Relaxed surfaces of Sc2W3O12 (Pbcn)

Miller indices refer to the conventional cell with roughly a = 13.4 Å, b = 9.6 Å, c = 9.7 Å. A slab's termination, or an adsorbate's site, needn't be the most stable one. Unless it was free, the lattice is the bulk crystal's, which may come from another functional.

A (100) slab (48 O, 8 Sc and 12 W atoms), relaxed in r2SCAN:
68
Lattice="9.6204 0 0 0 9.7181 0 0 0 27.9787" pbc="T T F"
O 6.538 4.574 7.426
O 3.082 9.433 7.426
O 6.131 1.914 8.423
O 3.49 6.773 8.423
W 5.765 3.666 8.649
O 3.98 3.954 8.601
W 3.856 8.525 8.649
O 5.64 8.813 8.601
Sc 7.087 0.332 9.229
Sc 2.534 5.191 9.229
O 8.8 1.552 9.349
O 0.82 6.411 9.349
O 1.212 3.612 9.511
O 8.408 8.471 9.511
O 6.404 4.187 10.245
O 3.216 9.046 10.245
W 0.242 2.455 10.444
W 9.379 7.314 10.444
O 6.566 0.577 11.157
O 3.054 5.436 11.157
O 1.309 1.332 11.305
O 8.311 6.191 11.305
O 8.854 3.316 11.626
O 0.767 8.175 11.626
Sc 7.224 4.582 12.077
Sc 2.397 9.441 12.077
O 4.051 0.957 12.54
O 5.57 5.816 12.54
W 5.803 1.171 12.662
W 3.817 6.031 12.662
O 6.195 2.888 12.865
O 3.426 7.747 12.865
O 1.61 0.226 13.958
O 6.42 0.226 14.021
O 3.2 5.085 14.021
O 8.01 5.085 13.958
O 1.384 2.888 15.113
O 8.236 7.747 15.113
W 0.993 1.171 15.317
W 8.627 6.031 15.317
O 8.861 0.957 15.439
O 0.759 5.816 15.439
Sc 2.413 4.582 15.901
Sc 7.207 9.441 15.901
O 4.043 3.316 16.353
O 5.577 8.175 16.353
O 6.119 1.332 16.673
O 3.501 6.191 16.673
O 1.756 0.577 16.822
O 7.864 5.436 16.822
W 5.052 2.455 17.535
W 4.569 7.314 17.535
O 1.594 4.187 17.734
O 8.026 9.046 17.734
O 6.022 3.612 18.468
O 3.598 8.471 18.468
O 3.99 1.552 18.629
O 5.631 6.411 18.629
Sc 2.277 0.332 18.75
Sc 7.344 5.191 18.75
W 0.954 3.666 19.33
W 8.666 8.525 19.33
O 8.79 3.954 19.378
O 0.83 8.813 19.378
O 1.32 1.914 19.556
O 8.3 6.773 19.556
O 1.728 4.574 20.552
O 7.892 9.433 20.552
